Relaxed crystal structures

Fe2O2(SO4) (R3m), relaxed in r2SCAN+U:
{"group": "R3m", "cell": {"a": 6.58, "c": 17.907}, "sites": [["Fe", "3a", 0, 0, -0.001], ["Fe", "9b", 0.4986, 0.5014, 0.0042], ["S", "3a", 0, 0, 0.807], ["S", "3a", 0, 0, 0.1983], ["O", "3a", 0, 0, 0.3593], ["O", "9b", 0.8337, 0.1663, -0.0049], ["O", "3a", 0, 0, 0.8878], ["O", "3a", 0, 0, 0.1166], ["O", "9b", 0.5436, 0.4564, 0.1133], ["O", "9b", 0.4561, 0.5439, -0.1067]]}

KFeO2 (R32), relaxed in r2SCAN+U:
{"group": "R32", "cell": {"a": 9.313, "c": 8.926}, "sites": [["Fe", "9d", 0.2123, 0, 0], ["O", "9d", 0.8102, 0, 0], ["O", "9e", 0.3262, 0, 0.5], ["K", "9e", 0.7795, 0, 0.5]]}

ZnFe2O4 (Fd-3m), relaxed in r2SCAN+U:
{"group": "Fd-3m", "origin": 2, "cell": {"a": 8.449}, "sites": [["Fe", "16d", 0.5, 0.5, 0.5], ["Zn", "8a", 0.125, 0.125, 0.125], ["O", "32e", 0.26, 0.26, 0.26]]}
